Relaxed crystal structures

Sc3Ti2Sb3 (P63/mcm), relaxed in PBEsol:
{"group": "P6_3/mcm", "cell": {"a": 8.199, "c": 5.569}, "sites": [["Ti", "4d", "1/3", "2/3", 0], ["Sc", "6g", 0.2475, 0, 0.25], ["Sb", "6g", 0.6069, 0, 0.25]]}
